Relaxed structures from a DFT study of cleavage through a sheet of Be on Co sites in the (0001) plane of Co (P63/mmc); 4.78 Be per nm² or 1 per 4 primitive cells of the plane, neutral cell, cut between atomic planes 1.98 Å apart

They can include metastable forms, forms that only their symmetry keeps from distorting, and reference structures, such as a clean host or a free molecule. Many lattices were held, and may come from another functional. Learned potentials proposed many of the starting structures, and made any amorphous part.

A slab (1 Be and 31 Co atoms, net moment 49.5 μB), relaxed in PBEsol with the first 8 atoms held:
32
Lattice="4.9146 0 0 2.4573 4.2562 0 0 0 26.4" pbc="T T F"
Co 1.228 0.709 12.203
Co 3.686 0.709 12.203
Co 2.457 2.837 12.203
Co 4.914 2.837 12.203
Co 2.457 1.418 14.188
Co 4.914 1.418 14.188
Co 3.686 3.547 14.188
Co 6.143 3.547 14.188
Co 2.457 1.418 6.295
Co 4.914 1.418 6.295
Co 3.686 3.547 6.296
Co 6.143 3.547 6.295
Co 1.228 0.709 8.222
Co 3.686 0.709 8.225
Co 2.457 2.837 8.222
Co 4.914 2.837 8.222
Co 2.458 1.418 10.234
Co 4.913 1.418 10.234
Co 3.686 3.547 10.233
Co 6.143 3.548 10.234
Co 1.228 0.717 16.173
Co 3.686 0.709 16.161
Co 2.45 2.833 16.173
Co 4.921 2.833 16.173
Co 3.686 3.547 18.139
Co 2.465 1.414 18.156
Co 4.906 1.414 18.156
Co 6.143 3.556 18.156
Be 3.686 0.709 20.031
Co 1.228 0.719 20.065
Co 2.449 2.832 20.065
Co 4.923 2.832 20.065

A periodic cell of the crystal with a sheet of the guest (BeCo31, net moment 48.7 μB), relaxed in PBEsol with its height free:
{"group": "P-6m2", "cell": {"a": 4.915, "c": 15.826}, "sites": [["Be", "1d", "1/3", "2/3", 0.5], ["Co", "1c", "1/3", "2/3", 0], ["Co", "2h", "1/3", "2/3", 0.2496], ["Co", "2i", "2/3", "1/3", 0.1252], ["Co", "2i", "2/3", "1/3", 0.3754], ["Co", "3j", 0.3338, 0.1669, 0], ["Co", "3k", 0.3326, 0.1663, 0.5], ["Co", "6n", 0.1666, 0.3331, 0.1254], ["Co", "6n", 0.1688, 0.3375, 0.3762], ["Co", "6n", 0.3319, 0.1659, 0.2517]]}
